Relaxed structures from a DFT study of an interstitial O2 molecule in amorphous In-Ga oxide (In:Ga = 2:1)

They can include metastable forms and reference structures, such as a clean host or a free molecule. Learned potentials proposed many of the starting structures, and made any amorphous part.

A periodic cell (Ga24In48O110, net moment 2 μB), relaxed in r2SCAN:
182
Lattice="13.1881 0 0 0 13.1881 0 0 0 13.1881" pbc="T T T"
In 8.354 0.984 0.247
In 2.404 0.871 0.261
O 7.524 7.366 0.346
O 11.997 10.482 0.284
In 0.808 10.995 0.364
O 2.725 11.955 0.478
O 10.275 12.771 0.518
O 10.558 8.159 0.56
O 2.478 6.997 0.662
Ga 4.402 11.192 0.805
O 3.858 3.695 0.943
Ga 0.655 7.052 0.922
Ga 8.813 8.54 0.919
O 11.996 3.167 0.984
In 10.064 4.037 1.036
O 8.171 10.274 0.956
In 11.758 1.031 1.089
O 6.495 2.044 1.319
Ga 0.32 4.088 1.272
O 7.623 4.795 1.407
O 0.687 0.701 1.472
O 0.439 8.789 1.52
Ga 11.757 9.239 1.623
O 9.622 2.108 1.664
O 5.646 8.446 1.84
O 12.935 5.807 1.927
O 7.828 13.073 2.006
O 3.638 0.903 2.07
In 9.461 11.8 2.2
In 3.643 7.664 2.329
In 5.8 0.291 2.44
Ga 6.902 3.457 2.433
In 6.847 6.665 2.36
O 5.23 11.394 2.443
O 1.494 3.824 2.62
O 4.782 5.998 2.584
O 0.674 11.3 2.589
O 8.342 8.228 2.734
O 3.087 9.61 2.697
O 10.116 5.206 2.774
In 6.812 9.979 2.83
In 3.366 2.9 2.911
O 10.919 10.409 2.89
O 10.995 0.126 3.055
In 1.884 13.058 3.129
O 11.641 8.014 3.151
Ga 11.555 6.192 3.295
O 12.626 2.27 3.548
O 5.354 3.462 3.468
In 1.123 9.348 3.51
In 9.599 1.658 3.68
O 1.968 7.297 3.823
O 7.933 3.034 3.945
O 8.465 10.756 3.877
In 12.173 11.857 4.045
In 1.388 5.268 4.125
In 9.871 8.779 4.051
O 7.005 5.704 4.163
Ga 3.939 10.357 4.151
Ga 5.005 5.272 4.32
O 5.734 0.673 4.459
O 2.548 1.512 4.486
O 13.146 2.777 4.513
O 3.191 11.969 4.463
O 3.219 4.426 4.605
In 8.953 4.951 4.621
O 12.609 5.539 4.675
O 5.593 9.759 4.653
O 10.435 3.26 4.85
O 0.546 12.976 4.852
O 10.011 6.775 5.02
O 8.827 0.429 5.147
O 0 10.183 5.078
In 6.237 2.545 5.252
O 4.65 6.848 5.401
O 2.694 9.596 5.451
In 4.095 0.214 5.68
In 9.001 11.545 5.783
Ga 1.214 1.212 5.878
In 2.772 7.538 5.879
O 11.075 11.821 5.939
O 5.497 4.392 6.035
O 9.834 9.384 6.04
Ga 6.308 9.542 6.329
In 1.505 11.212 6.319
Ga 11.332 2.899 6.37
O 7.222 8.004 6.443
O 1.601 5.799 6.501
In 3.404 3.793 6.647
In 12.669 6.216 6.617
O 4.563 2.025 6.653
In 11.802 9.899 6.744
O 7.193 11.114 6.701
Ga 8.858 1.196 6.782
O 12.451 1.425 6.771
O 8.233 5.364 6.77
In 6.168 6.22 6.775
O 1.591 2.737 6.883
In 9.226 7.456 6.885
O 2.254 13.125 6.87
O 7.292 2.104 7.059
O 12.932 8.179 7.201
O 9.894 2.558 7.451
O 12.157 4.172 7.482
O 4.888 12.537 7.55
O 9.352 12.921 7.743
O 13.001 11.375 7.805
O 10.933 6.615 7.929
O 2.978 7.719 7.922
In 11.554 12.925 7.972
O 5.439 9.669 8.126
In 8.317 3.795 8.153
O 2.421 10.657 8.323
Ga 6.34 11.562 8.322
In 5.634 1.656 8.404
In 0.245 2.609 8.467
O 3.821 4.743 8.454
Ga 3.6 9.27 8.607
In 2.159 5.934 8.699
O 11.014 9.449 8.689
O 5.898 6.577 8.829
In 3.117 12.7 8.802
O 8.693 8.204 8.89
Ga 11.367 5.083 9.003
Ga 12.137 7.933 9.01
O 13.154 6.09 9.189
O 6.559 0.001 9.42
O 6.593 3.382 9.357
O 12.159 1.26 9.508
O 9.517 4.929 9.47
O 7.828 10.881 9.453
O 3.907 1.365 9.574
In 6.698 8.326 9.6
Ga 9.591 10.074 9.648
O 1.257 12.942 9.676
O 1.544 3.536 9.782
In 0.593 10.926 9.796
In 8.681 12.987 9.784
O 8.931 1.956 9.864
Ga 9.248 6.737 9.931
O 10.563 11.921 9.853
O 0.225 8.887 9.953
In 5.273 5.067 10.163
O 11.904 3.996 10.422
O 3.579 8.778 10.383
O 4.152 11.683 10.446
O 10.927 7.209 10.559
Ga 2.851 2.418 10.724
O 2.198 6.167 10.865
O 7.73 6.736 10.89
Ga 0.09 0.538 10.99
In 10.72 2.374 10.952
Ga 7.66 2.789 10.988
In 0.467 4.897 11.088
In 1.592 8.081 11.247
In 5.332 0.006 11.292
O 3.95 3.825 11.31
O 6.355 9.342 11.353
O 9.513 9.988 11.516
Ga 3.58 10.281 11.451
O 12.98 11.949 11.58
O 1.441 1.624 11.723
O 6.646 4.169 11.796
O 1.731 10.088 11.816
O 8.494 12.692 11.841
O 6.696 1.502 11.89
In 10.887 11.631 12.035
O 11.821 1.105 12.129
O 4.942 6.306 12.092
In 7.587 10.843 12.121
O 4.001 1.302 12.239
O 9.124 2.876 12.343
Ga 11.145 7.027 12.377
O 13.021 6.97 12.418
In 7.927 5.555 12.571
In 3.25 5.255 12.839
O 10.054 5.573 12.775
In 5.584 8.102 12.823
In 5.28 2.846 12.901
O 1.233 4.49 12.938
O 5.793 11.934 12.921
O 4.142 9.619 13.077

A periodic cell (Ga24In48O110, net moment 2 μB), relaxed in HSE06:
182
Lattice="13.1881 0 0 0 13.1881 0 0 0 13.1881" pbc="T T T"
In 8.364 0.985 0.243
In 2.419 0.826 0.263
O 7.515 7.35 0.349
O 12.027 10.507 0.309
In 0.833 10.971 0.416
O 2.754 11.927 0.449
O 10.543 8.194 0.528
O 10.292 12.772 0.512
O 2.473 6.976 0.697
Ga 4.445 11.191 0.778
O 3.883 3.723 0.945
Ga 0.653 7.072 0.937
Ga 8.798 8.529 0.92
O 8.17 10.265 0.947
O 12.018 3.153 1.01
In 10.097 4.023 1.041
In 11.78 1.02 1.081
O 6.481 2.048 1.337
Ga 0.33 4.104 1.263
O 7.594 4.801 1.413
O 0.699 0.659 1.463
O 0.429 8.792 1.574
Ga 11.743 9.246 1.624
O 9.618 2.111 1.666
O 5.647 8.443 1.825
O 12.932 5.812 1.919
O 7.837 13.076 1.985
O 3.63 0.916 2.068
In 9.467 11.806 2.189
In 3.647 7.674 2.321
Ga 6.889 3.465 2.446
In 6.83 6.661 2.36
O 5.269 11.411 2.409
In 5.818 0.301 2.457
O 1.507 3.855 2.615
O 4.776 6.023 2.619
O 0.707 11.303 2.61
O 8.321 8.227 2.731
O 3.107 9.607 2.714
O 10.13 5.168 2.785
In 6.809 9.975 2.819
In 3.366 2.911 2.903
O 10.916 10.416 2.894
O 10.997 0.126 3.05
O 11.573 7.996 3.115
In 1.894 13.069 3.143
Ga 11.552 6.181 3.292
O 5.339 3.467 3.481
In 1.149 9.371 3.531
O 12.666 2.276 3.563
In 9.598 1.66 3.675
O 1.983 7.316 3.834
O 8.456 10.763 3.853
O 7.921 3.027 3.951
In 9.85 8.765 4.04
In 12.173 11.863 4.046
In 1.402 5.296 4.12
O 7.004 5.685 4.147
Ga 3.943 10.364 4.165
Ga 5.001 5.275 4.336
O 3.236 11.993 4.439
O 5.731 0.694 4.464
O 2.552 1.512 4.482
O 13.129 2.82 4.511
O 3.207 4.431 4.626
In 8.942 4.943 4.615
O 12.632 5.586 4.676
O 5.597 9.769 4.655
O 0.545 12.982 4.849
O 10.425 3.244 4.859
O 9.974 6.763 5.016
O 8.836 0.43 5.143
O 0.002 10.196 5.082
In 6.227 2.557 5.259
O 4.657 6.841 5.429
O 2.682 9.617 5.447
In 4.109 0.212 5.689
In 8.994 11.545 5.75
Ga 1.242 1.197 5.875
In 2.793 7.556 5.868
O 11.056 11.808 5.923
O 5.489 4.391 6.047
O 9.825 9.37 6.013
Ga 6.315 9.538 6.332
In 1.483 11.205 6.343
Ga 11.311 2.891 6.387
O 1.601 5.846 6.504
O 7.208 7.992 6.451
In 12.681 6.22 6.629
O 4.559 2.022 6.667
In 3.401 3.786 6.657
In 11.776 9.904 6.729
O 7.207 11.106 6.695
Ga 8.842 1.193 6.778
O 12.432 1.42 6.776
O 8.211 5.35 6.771
In 6.165 6.212 6.795
O 1.594 2.719 6.879
In 9.217 7.445 6.875
O 2.266 13.102 6.86
O 7.277 2.095 7.057
O 12.893 8.191 7.191
O 9.862 2.562 7.447
O 12.158 4.157 7.485
O 4.895 12.534 7.557
O 9.357 12.938 7.748
O 12.97 11.381 7.796
O 10.938 6.605 7.919
O 2.999 7.758 7.9
In 11.54 12.938 7.972
O 5.451 9.677 8.135
In 8.306 3.797 8.154
O 2.411 10.666 8.317
Ga 6.358 11.556 8.316
In 5.638 1.643 8.407
In 0.246 2.587 8.446
O 3.779 4.752 8.456
Ga 3.609 9.297 8.618
In 2.17 6.003 8.676
O 10.974 9.447 8.665
O 5.889 6.551 8.848
In 3.12 12.693 8.806
O 8.679 8.142 8.865
Ga 11.378 5.079 8.998
Ga 12.11 7.943 8.991
O 13.169 6.084 9.159
O 6.597 3.368 9.362
O 9.529 4.916 9.448
O 7.853 10.898 9.44
O 6.558 13.181 9.425
O 12.164 1.266 9.506
O 3.925 1.344 9.586
In 6.724 8.28 9.609
Ga 9.614 10.14 9.65
O 1.254 12.936 9.654
O 1.532 3.452 9.796
In 0.566 10.94 9.772
O 10.563 11.941 9.849
In 8.681 13 9.792
O 8.942 1.952 9.889
Ga 9.26 6.714 9.922
O 0.2 8.91 9.925
In 5.257 5.047 10.174
O 11.899 4.017 10.44
O 3.519 8.804 10.382
O 4.103 11.694 10.48
O 10.934 7.194 10.556
Ga 2.861 2.385 10.742
O 2.166 6.183 10.838
O 7.76 6.706 10.903
Ga 0.091 0.533 10.98
In 10.73 2.381 10.957
Ga 7.661 2.784 11
In 0.506 4.848 11.041
In 1.526 8.08 11.231
In 5.328 0.006 11.287
O 3.937 3.82 11.313
O 6.412 9.308 11.347
O 9.536 10.023 11.508
Ga 3.519 10.285 11.473
O 12.962 11.942 11.536
O 1.466 1.567 11.737
O 6.645 4.168 11.802
O 8.494 12.697 11.842
O 6.695 1.503 11.902
O 1.693 10.047 11.875
In 10.908 11.628 12.043
O 11.837 1.125 12.128
O 4.912 6.317 12.075
In 7.604 10.843 12.117
O 4.014 1.304 12.252
O 9.133 2.877 12.347
Ga 11.148 7.03 12.378
O 13.021 7.032 12.443
In 7.941 5.539 12.586
In 3.246 5.257 12.843
O 10.063 5.577 12.81
In 5.593 8.096 12.805
In 5.283 2.846 12.91
O 1.225 4.507 12.919
O 5.814 11.917 12.875
O 4.171 9.618 13.06

A periodic cell (Ga24In48O110, charge -1, net moment 1 μB), relaxed in r2SCAN:
182
Lattice="13.1881 0 0 0 13.1881 0 0 0 13.1881" pbc="T T T"
In 2.41 0.876 0.267
In 8.348 0.987 0.26
O 11.986 10.507 0.309
O 7.513 7.378 0.362
In 0.789 11.052 0.386
O 2.736 11.96 0.454
O 10.24 12.786 0.538
O 10.543 8.174 0.575
O 2.462 6.998 0.691
Ga 4.403 11.201 0.802
Ga 8.8 8.549 0.945
O 11.986 3.163 0.964
O 3.838 3.688 0.959
Ga 0.637 7.033 0.952
O 8.147 10.274 0.971
In 11.754 1.033 1.146
In 10.062 4.037 1.054
O 6.482 2.05 1.321
Ga 0.298 4.071 1.332
O 0.674 0.588 1.419
O 7.588 4.811 1.422
O 0.413 8.77 1.542
Ga 11.743 9.25 1.638
O 9.613 2.112 1.701
O 5.62 8.445 1.858
O 7.752 13.012 1.933
O 12.905 5.796 1.955
O 3.624 0.907 2.073
In 9.433 11.837 2.237
Ga 6.896 3.451 2.443
In 6.822 6.673 2.375
In 3.615 7.646 2.37
O 5.205 11.394 2.447
In 5.779 0.298 2.454
O 4.764 5.99 2.61
O 0.668 11.277 2.61
O 1.451 3.78 2.686
O 3.062 9.589 2.729
O 10.095 5.205 2.797
O 8.318 8.242 2.757
In 6.793 9.993 2.838
In 3.352 2.904 2.936
O 10.887 10.411 2.9
O 10.967 0.095 3.059
In 1.852 13.066 3.141
O 11.613 8.02 3.168
Ga 11.529 6.198 3.319
O 5.346 3.462 3.485
In 1.095 9.322 3.532
In 9.767 1.789 3.738
O 12.364 2.257 3.685
O 7.929 3.04 3.932
O 1.935 7.262 3.858
O 8.436 10.785 3.9
In 9.85 8.802 4.075
In 12.158 11.848 4.055
In 1.34 5.204 4.208
O 6.976 5.742 4.194
Ga 3.911 10.354 4.174
Ga 4.994 5.27 4.349
O 5.719 0.672 4.473
O 2.542 1.515 4.48
O 3.175 11.974 4.465
O 3.211 4.422 4.637
In 8.903 4.995 4.657
O 12.57 5.57 4.716
O 5.573 9.761 4.662
O 12.906 2.67 4.82
O 0.535 12.957 4.864
O 10.264 3.381 5.028
O 9.97 6.812 5.039
O 8.907 0.493 5.133
O 13.168 10.176 5.095
In 6.272 2.538 5.256
O 4.626 6.844 5.436
O 2.673 9.605 5.481
In 4.048 0.247 5.683
Ga 1.12 1.305 5.809
In 8.994 11.596 5.796
In 2.745 7.541 5.902
O 11.07 11.824 5.948
O 5.507 4.391 6.052
O 9.812 9.406 6.067
Ga 11.459 2.933 6.324
Ga 6.295 9.558 6.337
In 1.479 11.265 6.311
O 1.581 5.802 6.531
O 7.199 8.018 6.482
O 4.598 2.032 6.663
In 3.419 3.786 6.676
In 12.655 6.228 6.659
O 7.18 11.132 6.699
Ga 8.953 1.252 6.774
O 8.211 5.398 6.828
In 6.149 6.225 6.813
In 11.786 9.913 6.766
O 12.482 1.374 6.9
O 1.61 2.752 6.912
In 9.212 7.477 6.913
O 2.22 13.179 6.862
O 7.353 2.122 7.062
O 12.913 8.191 7.234
O 10.02 2.549 7.509
O 12.208 4.187 7.529
O 4.867 12.541 7.546
O 9.345 12.936 7.738
O 12.988 11.381 7.829
O 2.949 7.726 7.949
O 10.919 6.616 7.966
In 11.553 12.939 8.024
O 5.421 9.687 8.136
In 8.39 3.781 8.155
O 2.404 10.68 8.332
Ga 6.32 11.577 8.316
In 5.664 1.687 8.409
In 0.272 2.578 8.502
O 3.828 4.755 8.477
Ga 3.576 9.286 8.617
In 2.148 5.924 8.732
O 11 9.46 8.712
In 3.099 12.734 8.783
O 5.854 6.614 8.856
O 8.685 8.212 8.918
Ga 11.385 5.073 9.034
Ga 12.123 7.944 9.043
O 13.147 6.11 9.239
O 6.551 0.014 9.413
O 6.621 3.406 9.358
O 7.818 10.891 9.449
O 9.533 4.927 9.505
O 12.158 1.282 9.588
O 3.916 1.393 9.571
In 6.69 8.35 9.609
Ga 9.579 10.088 9.666
O 1.256 12.967 9.7
O 1.545 3.561 9.811
In 0.599 10.94 9.806
In 8.67 13.001 9.776
O 8.938 1.967 9.884
Ga 9.244 6.734 9.945
O 10.556 11.944 9.864
O 0.211 8.903 9.982
In 5.287 5.081 10.186
O 3.557 8.805 10.397
O 4.125 11.705 10.447
O 11.892 4.022 10.493
O 10.906 7.238 10.59
Ga 2.858 2.431 10.739
O 2.191 6.177 10.904
O 7.715 6.72 10.892
Ga 0.086 0.55 11.031
In 10.729 2.371 10.991
Ga 7.661 2.8 10.997
In 0.46 4.904 11.14
In 5.321 0.019 11.281
O 3.951 3.843 11.328
In 1.578 8.094 11.274
O 6.365 9.346 11.373
O 9.508 10.017 11.532
Ga 3.553 10.31 11.465
O 12.975 11.954 11.589
O 1.438 1.65 11.744
O 6.642 4.175 11.81
O 1.711 10.1 11.846
O 8.485 12.709 11.833
O 6.683 1.514 11.885
O 4.939 6.311 12.124
In 7.582 10.862 12.145
In 10.877 11.666 12.056
O 11.807 1.084 12.181
O 3.995 1.317 12.234
O 9.115 2.875 12.37
Ga 11.132 7.032 12.401
O 13.007 6.964 12.443
In 7.915 5.566 12.592
O 10.038 5.582 12.803
In 5.572 8.116 12.841
In 5.274 2.856 12.912
In 3.24 5.263 12.865
O 5.779 11.937 12.902
O 1.221 4.505 12.999
O 4.132 9.628 13.08

A periodic cell (Ga24In48O110, charge -1, net moment 1 μB), relaxed in HSE06:
182
Lattice="13.1881 0 0 0 13.1881 0 0 0 13.1881" pbc="T T T"
In 2.428 0.832 0.269
In 8.359 0.989 0.253
O 12.012 10.523 0.33
O 7.504 7.362 0.368
In 0.806 11.046 0.428
O 2.768 11.934 0.422
O 10.526 8.206 0.545
O 10.26 12.783 0.536
O 2.456 6.977 0.726
Ga 4.449 11.203 0.776
Ga 8.783 8.54 0.945
O 12.014 3.147 0.994
O 3.87 3.722 0.963
Ga 0.633 7.054 0.965
O 8.144 10.267 0.961
In 11.774 1.022 1.139
In 10.104 4.026 1.059
O 6.464 2.054 1.341
Ga 0.313 4.091 1.322
O 0.684 0.542 1.409
O 7.548 4.818 1.427
O 0.4 8.771 1.6
Ga 11.73 9.253 1.641
O 9.613 2.119 1.69
O 5.622 8.441 1.847
O 12.895 5.801 1.94
O 7.781 13.044 1.94
O 3.613 0.92 2.072
In 9.439 11.833 2.222
In 6.808 6.668 2.381
In 3.618 7.657 2.363
O 5.251 11.416 2.411
In 5.8 0.309 2.473
Ga 6.871 3.463 2.456
O 0.697 11.282 2.627
O 1.484 3.84 2.671
O 4.759 6.018 2.651
O 10.1 5.181 2.796
O 8.297 8.243 2.755
O 3.085 9.588 2.751
In 6.787 9.986 2.833
In 3.352 2.915 2.93
O 10.885 10.416 2.905
O 10.973 0.106 3.057
O 11.543 7.998 3.133
In 1.859 13.076 3.155
Ga 11.528 6.183 3.312
O 5.325 3.469 3.503
In 1.121 9.348 3.551
In 9.711 1.756 3.714
O 12.483 2.283 3.689
O 7.906 3.028 3.94
O 1.952 7.284 3.872
O 8.426 10.789 3.876
In 9.831 8.781 4.064
In 12.156 11.854 4.056
In 1.359 5.237 4.21
O 6.982 5.713 4.181
Ga 3.911 10.361 4.198
Ga 4.987 5.274 4.371
O 3.217 11.999 4.441
O 5.707 0.696 4.479
O 2.541 1.517 4.475
In 8.906 4.97 4.649
O 3.2 4.426 4.669
O 12.593 5.607 4.711
O 5.575 9.775 4.671
O 12.95 2.652 4.846
O 0.54 12.947 4.872
O 10.285 3.337 4.973
O 9.94 6.789 5.037
O 8.892 0.479 5.136
O 13.166 10.183 5.095
In 6.253 2.551 5.269
O 4.635 6.84 5.467
O 2.658 9.629 5.481
In 4.05 0.253 5.692
Ga 1.128 1.309 5.8
In 8.984 11.588 5.766
In 2.767 7.562 5.894
O 11.046 11.805 5.926
O 9.804 9.384 6.04
O 5.498 4.392 6.069
Ga 11.448 2.92 6.308
Ga 6.3 9.552 6.345
In 1.452 11.274 6.326
O 1.58 5.853 6.535
O 7.187 8.005 6.488
O 4.591 2.033 6.681
In 3.413 3.782 6.697
In 12.662 6.231 6.663
In 11.761 9.915 6.749
O 7.194 11.121 6.701
Ga 8.934 1.246 6.771
O 8.197 5.375 6.822
In 6.154 6.216 6.829
O 12.457 1.37 6.906
O 1.621 2.73 6.93
In 9.203 7.46 6.901
O 2.229 13.166 6.854
O 7.335 2.111 7.063
O 12.871 8.198 7.224
O 9.983 2.571 7.467
O 12.203 4.172 7.514
O 4.875 12.546 7.559
O 9.358 12.954 7.748
O 12.954 11.387 7.818
O 2.971 7.77 7.929
O 10.922 6.606 7.956
In 11.541 12.953 8.03
O 5.431 9.697 8.148
In 8.374 3.778 8.155
O 2.39 10.694 8.325
Ga 6.335 11.572 8.314
In 5.665 1.664 8.413
In 0.265 2.566 8.486
O 3.782 4.771 8.485
Ga 3.581 9.32 8.628
In 2.155 6.002 8.71
O 10.961 9.458 8.688
In 3.096 12.732 8.787
O 5.861 6.58 8.875
O 8.673 8.15 8.892
Ga 11.392 5.065 9.018
Ga 12.096 7.953 9.024
O 13.159 6.104 9.207
O 6.552 0.003 9.423
O 6.619 3.386 9.363
O 7.844 10.908 9.442
O 9.543 4.913 9.479
O 12.16 1.29 9.59
O 3.93 1.372 9.588
In 6.718 8.297 9.624
Ga 9.602 10.151 9.669
O 1.244 12.96 9.678
O 1.53 3.479 9.832
In 0.571 10.955 9.781
In 8.673 13.014 9.786
O 8.95 1.966 9.897
Ga 9.258 6.711 9.936
O 10.559 11.96 9.865
O 0.187 8.926 9.954
In 5.267 5.059 10.195
O 3.493 8.836 10.396
O 11.889 4.038 10.496
O 4.072 11.719 10.482
O 10.914 7.224 10.587
Ga 2.864 2.402 10.756
O 2.158 6.197 10.878
O 7.752 6.698 10.912
Ga 0.086 0.546 11.026
In 10.739 2.379 10.992
Ga 7.662 2.795 11.003
In 0.494 4.863 11.094
In 5.315 0.021 11.279
O 3.938 3.839 11.333
In 1.512 8.097 11.261
O 6.418 9.312 11.367
O 9.529 10.047 11.526
Ga 3.49 10.318 11.491
O 12.962 11.949 11.56
O 1.464 1.59 11.76
O 6.642 4.175 11.812
O 8.491 12.713 11.836
O 6.686 1.515 11.897
O 1.672 10.06 11.91
O 4.907 6.324 12.106
In 7.599 10.861 12.134
In 10.897 11.659 12.067
O 11.82 1.106 12.181
O 4.011 1.322 12.251
O 9.123 2.877 12.364
Ga 11.132 7.037 12.402
O 13.005 7.022 12.464
In 7.928 5.55 12.61
O 10.047 5.583 12.834
In 5.581 8.109 12.826
In 5.279 2.858 12.921
In 3.235 5.265 12.869
O 5.805 11.926 12.86
O 1.214 4.518 12.974
O 4.166 9.631 13.064

A periodic cell (Ga24In48O110, charge -2), relaxed in r2SCAN:
182
Lattice="13.1881 0 0 0 13.1881 0 0 0 13.1881" pbc="T T T"
In 2.389 0.87 0.248
In 8.362 0.993 0.254
O 11.958 10.521 0.295
In 0.782 10.985 0.34
O 7.497 7.384 0.356
O 2.692 11.953 0.469
O 10.201 12.799 0.528
O 10.525 8.168 0.551
O 11.998 3.16 0.749
O 2.457 7.003 0.665
Ga 4.353 11.17 0.801
O 3.851 3.691 0.936
Ga 0.633 6.998 0.924
Ga 8.786 8.544 0.949
In 10.106 4.042 1.046
O 8.122 10.261 0.964
In 11.747 1.051 1.169
O 6.485 2.059 1.292
O 0.672 0.636 1.428
Ga 0.277 4.021 1.355
O 7.55 4.84 1.423
O 0.389 8.757 1.467
Ga 11.724 9.237 1.609
O 9.652 2.119 1.702
O 12.796 5.757 1.801
O 5.588 8.438 1.857
O 7.717 12.992 1.875
O 3.628 0.912 2.042
In 9.413 11.851 2.237
In 5.767 0.297 2.419
Ga 6.9 3.451 2.425
In 6.783 6.681 2.386
In 3.544 7.63 2.409
O 5.2 11.406 2.415
O 4.734 5.988 2.618
O 0.636 11.259 2.568
O 1.438 3.74 2.696
O 3.071 9.636 2.684
O 10.091 5.208 2.798
O 8.307 8.237 2.761
In 6.769 10.003 2.822
In 3.357 2.914 2.893
O 10.848 10.371 2.878
O 10.954 0.043 3.036
O 11.614 7.987 3.138
In 1.838 13.043 3.102
Ga 11.599 6.154 3.232
O 12.105 2.589 3.496
O 5.342 3.467 3.472
In 1.074 9.314 3.483
In 9.941 1.875 3.752
O 1.888 7.369 3.811
O 7.949 3.055 3.894
O 8.403 10.815 3.882
In 12.135 11.811 4.024
In 9.86 8.765 4.069
O 6.953 5.773 4.219
Ga 3.87 10.325 4.193
Ga 4.945 5.251 4.346
O 5.696 0.681 4.444
O 2.483 1.509 4.437
O 3.154 11.97 4.449
O 5.555 9.756 4.637
In 1.077 4.373 4.683
O 3.173 4.357 4.68
In 8.887 5.037 4.651
O 12.562 5.559 4.678
O 12.81 2.701 4.797
O 0.515 12.911 4.826
O 8.969 0.541 5.094
O 9.973 6.828 5.095
O 13.156 10.162 5.077
In 6.318 2.525 5.221
O 10.131 3.424 5.196
O 4.562 6.791 5.446
O 2.698 9.599 5.529
In 4.014 0.259 5.648
Ga 1.022 1.274 5.748
In 2.625 7.451 5.802
In 8.98 11.624 5.764
O 11.06 11.831 5.932
O 5.529 4.364 6.039
O 9.789 9.425 6.048
Ga 11.468 2.936 6.323
Ga 6.269 9.564 6.312
In 1.472 11.262 6.284
O 1.449 5.754 6.547
O 7.17 8.023 6.465
In 12.531 6.304 6.567
Ga 8.992 1.268 6.746
O 4.623 2 6.66
O 1.524 2.885 6.698
In 3.494 3.752 6.701
O 7.168 11.133 6.675
O 2.18 0.033 6.841
In 6.133 6.223 6.787
In 11.762 9.937 6.759
O 12.51 1.354 6.912
O 8.191 5.42 6.856
In 9.176 7.509 6.93
O 7.384 2.132 7.043
O 12.873 8.212 7.232
O 12.204 4.204 7.521
O 4.831 12.497 7.494
O 10.084 2.485 7.582
O 9.322 12.927 7.711
O 12.973 11.392 7.822
O 2.865 7.692 7.864
O 10.894 6.629 7.973
In 11.534 12.946 8.035
In 8.437 3.776 8.133
O 5.39 9.67 8.097
O 2.383 10.674 8.304
Ga 6.292 11.571 8.283
In 5.692 1.713 8.41
In 0.271 2.592 8.45
O 3.804 4.748 8.477
Ga 3.531 9.241 8.518
In 2.085 5.898 8.69
O 10.961 9.467 8.701
In 3.103 12.727 8.747
O 5.811 6.62 8.833
O 8.647 8.213 8.929
Ga 11.404 5.08 9.04
Ga 12.086 7.948 9.044
O 6.641 3.424 9.339
O 13.106 6.115 9.287
O 6.527 0.012 9.371
O 7.787 10.89 9.428
O 3.905 1.405 9.521
O 9.548 4.923 9.506
O 12.181 1.284 9.581
In 6.642 8.348 9.599
Ga 9.547 10.094 9.664
O 1.283 12.957 9.697
O 1.54 3.544 9.762
In 0.612 10.93 9.78
In 8.644 13.001 9.754
O 8.938 1.958 9.892
Ga 9.215 6.723 9.944
O 10.535 11.964 9.854
O 0.187 8.901 9.966
In 5.284 5.092 10.182
O 3.55 8.777 10.312
O 4.14 11.691 10.402
O 11.893 4.001 10.495
O 10.864 7.262 10.592
Ga 2.855 2.417 10.717
O 2.185 6.151 10.873
O 7.674 6.686 10.873
Ga 0.09 0.531 11.011
In 10.741 2.349 11.003
Ga 7.663 2.804 10.989
In 0.455 4.879 11.162
In 1.569 8.07 11.231
In 5.317 0.001 11.266
O 3.943 3.835 11.307
O 6.343 9.338 11.37
Ga 3.585 10.27 11.395
O 9.488 10.048 11.525
O 12.986 11.923 11.556
O 1.417 1.661 11.726
O 6.652 1.519 11.844
O 6.635 4.171 11.802
O 1.735 10.081 11.791
O 8.432 12.719 11.81
In 10.875 11.708 12.044
O 4.928 6.311 12.108
O 11.777 0.989 12.161
O 3.97 1.303 12.197
In 7.559 10.864 12.151
O 9.105 2.862 12.368
O 13.005 6.949 12.399
Ga 11.129 7.016 12.392
In 7.896 5.566 12.6
O 10.018 5.579 12.792
In 5.263 2.842 12.884
In 3.234 5.262 12.856
In 5.556 8.109 12.856
O 5.73 11.913 12.882
O 1.234 4.493 13.018
O 4.108 9.615 13.038
